Relaxed surfaces of Ca2Pd2Sb (Fdd2)

Miller indices refer to the conventional cell with roughly a = 9.9 Å, b = 16.0 Å, c = 5.7 Å. A slab's termination, or an adsorbate's site, needn't be the most stable one. Unless it was free, the lattice is the bulk crystal's, which may come from another functional.

A (111) slab with OH added as an adsorbate (16 Ca, 1 H, 1 O, 16 Pd and 8 Sb atoms), relaxed in RPBE with the first 20 atoms held:
42
Lattice="-4.4466 8.8169 0 -7.2121 -8.8169 0 0 0 23.8086" pbc="T T F"
Ca -5.51 -6.27 6.507
Ca -4.127 2.547 6.507
Sb -5.428 -2.772 6.949
Sb -4.045 6.045 6.949
Pd -11.327 -0.306 7.933
Pd -5.498 -0.306 7.933
Sb -7.015 1.926 7.994
Sb -1.186 1.926 7.994
Ca -8.383 -1.601 8.088
Ca -2.554 -1.601 8.088
Pd -6.95 -4.565 8.327
Pd -3.969 -4.562 8.321
Pd -5.567 4.252 8.327
Pd -2.586 4.255 8.321
Ca -9.941 1.69 9.885
Ca -4.112 1.69 9.885
Ca -5.555 -2.601 10.288
Pd -7.028 0.475 10.289
Pd -1.198 0.475 10.289
Ca -4.173 6.216 10.288
Ca -8.47 -5.097 11.099
Ca -7.089 3.682 11.083
Sb -8.528 -1.441 11.525
Sb -2.661 -1.432 11.571
Pd -2.786 1.191 12.499
Pd -8.489 1.124 12.607
Ca -5.588 -0.134 12.777
Pd -4.102 -3.247 13.05
Pd -6.989 -3.085 13.023
Sb -5.68 -5.455 13.102
Pd -9.905 -3.169 13.089
Ca -11.402 -0.201 13.135
Pd -5.661 5.653 13.065
Sb -4.191 3.42 13.196
Ca -1.346 2.624 14.679
Ca -7.171 3.007 14.662
Ca -8.186 -0.98 14.923
Ca -2.833 -1.015 14.877
Pd -4.614 1.363 14.93
Pd -9.711 1.502 15.087
O -1.004 0.341 15.176
H -0.244 0.228 15.79

A (111) slab with OH added as an adsorbate (16 Ca, 1 H, 1 O, 16 Pd and 8 Sb atoms), relaxed in RPBE with the first 20 atoms held:
42
Lattice="-4.4466 8.8169 0 -7.2121 -8.8169 0 0 0 23.8086" pbc="T T F"
Ca -5.51 -6.27 6.507
Ca -4.127 2.547 6.507
Sb -5.428 -2.772 6.949
Sb -4.045 6.045 6.949
Pd -11.327 -0.306 7.933
Pd -5.498 -0.306 7.933
Sb -7.015 1.926 7.994
Sb -1.186 1.926 7.994
Ca -8.383 -1.601 8.088
Ca -2.554 -1.601 8.088
Pd -6.95 -4.565 8.327
Pd -3.969 -4.562 8.321
Pd -5.567 4.252 8.327
Pd -2.586 4.255 8.321
Ca -9.941 1.69 9.885
Ca -4.112 1.69 9.885
Ca -5.555 -2.601 10.288
Pd -7.028 0.475 10.289
Pd -1.198 0.475 10.289
Ca -4.173 6.216 10.288
Ca -8.484 -5.137 11.091
Ca -7.076 3.623 11.087
Sb -8.516 -1.426 11.55
Sb -2.694 -1.414 11.514
Pd -8.485 1.113 12.684
Pd -2.639 1.094 12.659
Pd -4.156 -3.21 12.886
Pd -5.628 5.67 12.898
Sb -5.645 -5.453 13.009
Ca -11.474 -0.146 12.964
Ca -5.574 -0.026 12.977
Pd -9.936 -3.23 13.058
Pd -7.045 -3.128 13.073
Sb -4.258 3.357 13.1
Ca -8.549 -5.876 14.674
Ca -8.56 -1.064 14.873
Pd -10.151 1.46 14.95
Ca -7.2 3.504 14.856
Pd -4.111 1.384 15.008
Ca -2.811 -1.529 15.074
O -7.235 5.317 16.203
H -7.278 5.268 17.17

A (111) slab with OH added as an adsorbate (16 Ca, 1 H, 1 O, 16 Pd and 8 Sb atoms), relaxed in RPBE with the first 20 atoms held:
42
Lattice="-4.4466 8.8169 0 -7.2121 -8.8169 0 0 0 23.8086" pbc="T T F"
Ca -8.539 -0.934 6.386
Ca -2.709 -0.934 6.386
Pd -10.166 1.55 6.37
Pd -4.337 1.55 6.37
Ca -8.545 -5.717 6.698
Ca -7.162 3.1 6.698
Pd -9.932 -3.162 8.218
Pd -4.103 -3.162 8.218
Pd -7.043 -3.074 8.217
Pd -5.66 5.742 8.217
Sb -5.64 -5.369 8.336
Sb -4.258 3.447 8.336
Ca -11.432 -0.072 8.372
Ca -5.602 -0.072 8.372
Pd -8.474 1.208 8.642
Pd -2.644 1.208 8.642
Sb -8.524 -1.359 9.683
Sb -2.695 -1.359 9.683
Ca -8.47 -5.096 10.289
Ca -7.087 3.721 10.289
Ca -5.576 -2.61 11.005
Pd -7.056 0.525 10.964
Pd -1.226 0.549 10.988
Ca -4.141 6.206 11.025
Ca -9.929 1.707 11.398
Ca -4.082 1.8 11.603
Pd -3.984 -4.604 12.942
Pd -5.517 4.23 12.939
Ca -2.555 -1.555 13.047
Pd -2.576 4.279 13.046
Pd -6.88 -4.551 13.054
Ca -8.404 -1.734 13.244
Pd -5.612 -0.449 13.176
Sb -6.989 1.903 13.243
Sb -1.105 1.995 13.244
Pd -11.373 -0.333 13.317
Sb -5.311 -2.755 14.402
Sb -4.119 6.047 14.395
Ca -5.453 -6.438 14.981
Ca -6.961 4.296 15.521
O -8.489 3.053 16.609
H -8.632 2.986 17.564

A (111) slab with O2H added as an adsorbate (16 Ca, 1 H, 2 O, 16 Pd and 8 Sb atoms), relaxed in RPBE with the first 20 atoms held:
43
Lattice="-4.4466 8.8169 0 -7.2121 -8.8169 0 0 0 23.8086" pbc="T T F"
Ca -5.51 -6.27 6.507
Ca -4.127 2.547 6.507
Sb -5.428 -2.772 6.949
Sb -4.045 6.045 6.949
Pd -11.327 -0.306 7.933
Pd -5.498 -0.306 7.933
Sb -7.015 1.926 7.994
Sb -1.186 1.926 7.994
Ca -8.383 -1.601 8.088
Ca -2.554 -1.601 8.088
Pd -6.95 -4.565 8.327
Pd -3.969 -4.562 8.321
Pd -5.567 4.252 8.327
Pd -2.586 4.255 8.321
Ca -9.941 1.69 9.885
Ca -4.112 1.69 9.885
Ca -5.555 -2.601 10.288
Pd -7.028 0.475 10.289
Pd -1.198 0.475 10.289
Ca -4.173 6.216 10.288
Ca -8.483 -5.129 11.086
Ca -7.074 3.634 11.068
Sb -2.693 -1.403 11.524
Sb -8.51 -1.431 11.55
Pd -8.474 1.12 12.688
Pd -2.647 1.093 12.676
Pd -4.153 -3.216 12.863
Pd -5.628 5.692 12.908
Sb -5.647 -5.45 13.001
Ca -11.477 -0.149 12.964
Ca -5.577 -0.046 12.967
Sb -4.25 3.384 13.028
Pd -9.926 -3.215 13.069
Pd -7.041 -3.119 13.114
Ca -8.563 -5.84 14.67
Ca -7.159 3.313 14.807
Ca -8.556 -1.049 14.89
Pd -10.164 1.46 14.938
Pd -4.187 1.471 14.973
Ca -2.824 -1.457 15.134
H -4.809 -3.329 15.487
O -7.352 5.254 16.007
O -4.285 -3 16.266

A (111) slab with O2H added as an adsorbate (16 Ca, 1 H, 2 O, 16 Pd and 8 Sb atoms), relaxed in RPBE with the first 20 atoms held:
43
Lattice="-4.4466 8.8169 0 -7.2121 -8.8169 0 0 0 23.8086" pbc="T T F"
Ca -8.539 -0.934 6.386
Ca -2.709 -0.934 6.386
Pd -10.166 1.55 6.37
Pd -4.337 1.55 6.37
Ca -8.545 -5.717 6.698
Ca -7.162 3.1 6.698
Pd -9.932 -3.162 8.218
Pd -4.103 -3.162 8.218
Pd -7.043 -3.074 8.217
Pd -5.66 5.742 8.217
Sb -5.64 -5.369 8.336
Sb -4.258 3.447 8.336
Ca -11.432 -0.072 8.372
Ca -5.602 -0.072 8.372
Pd -8.474 1.208 8.642
Pd -2.644 1.208 8.642
Sb -8.524 -1.359 9.683
Sb -2.695 -1.359 9.683
Ca -8.47 -5.096 10.289
Ca -7.087 3.721 10.289
Ca -5.482 -2.574 11.046
Pd -1.235 0.489 11.007
Pd -7.046 0.554 10.979
Ca -4.252 6.25 11.092
Ca -9.91 1.7 11.35
Ca -4.115 1.74 11.411
Pd -6.874 -4.538 12.936
Pd -3.873 -4.523 13.014
Pd -2.548 4.235 13.02
Pd -5.462 4.175 13.05
Ca -8.392 -1.682 13.196
Sb -1.053 1.98 13.199
Pd -5.651 -0.43 13.253
Pd -11.279 -0.323 13.32
Sb -6.964 1.932 13.305
Ca -2.541 -1.284 13.854
Sb -5.41 -2.809 14.398
Sb -4.009 6.033 14.383
Ca -5.425 -6.231 14.772
Ca -3.963 2.326 15.031
O -2.992 0.389 15.456
H -4.816 -0.282 15.801
O -4.236 0.328 16.329

A (111) slab (16 Ca, 16 Pd and 8 Sb atoms), relaxed in RPBE with the first 20 atoms held:
40
Lattice="-4.4466 8.8169 0 -7.2121 -8.8169 0 0 0 23.8086" pbc="T T F"
Ca -5.51 -6.27 6.507
Ca -4.127 2.547 6.507
Sb -5.428 -2.772 6.949
Sb -4.045 6.045 6.949
Pd -11.327 -0.306 7.933
Pd -5.498 -0.306 7.933
Sb -7.015 1.926 7.994
Sb -1.186 1.926 7.994
Ca -8.383 -1.601 8.088
Ca -2.554 -1.601 8.088
Pd -6.95 -4.565 8.327
Pd -3.969 -4.562 8.321
Pd -5.567 4.252 8.327
Pd -2.586 4.255 8.321
Ca -9.941 1.69 9.885
Ca -4.112 1.69 9.885
Ca -5.555 -2.601 10.288
Pd -7.028 0.475 10.289
Pd -1.198 0.475 10.289
Ca -4.173 6.216 10.288
Ca -8.466 -5.106 11.063
Ca -7.084 3.712 11.064
Sb -8.515 -1.443 11.521
Sb -2.689 -1.441 11.525
Pd -8.464 1.133 12.654
Pd -2.635 1.133 12.655
Ca -11.417 -0.124 12.918
Ca -5.589 -0.119 12.904
Sb -5.63 -5.418 13.015
Sb -4.244 3.404 13.018
Pd -9.924 -3.199 13.067
Pd -4.094 -3.209 13.07
Pd -7.028 -3.112 13.066
Pd -5.652 5.701 13.067
Ca -8.537 -5.808 14.619
Ca -7.157 3.01 14.628
Ca -8.513 -1.031 14.871
Ca -2.713 -1.029 14.871
Pd -10.133 1.468 14.939
Pd -4.317 1.468 14.936
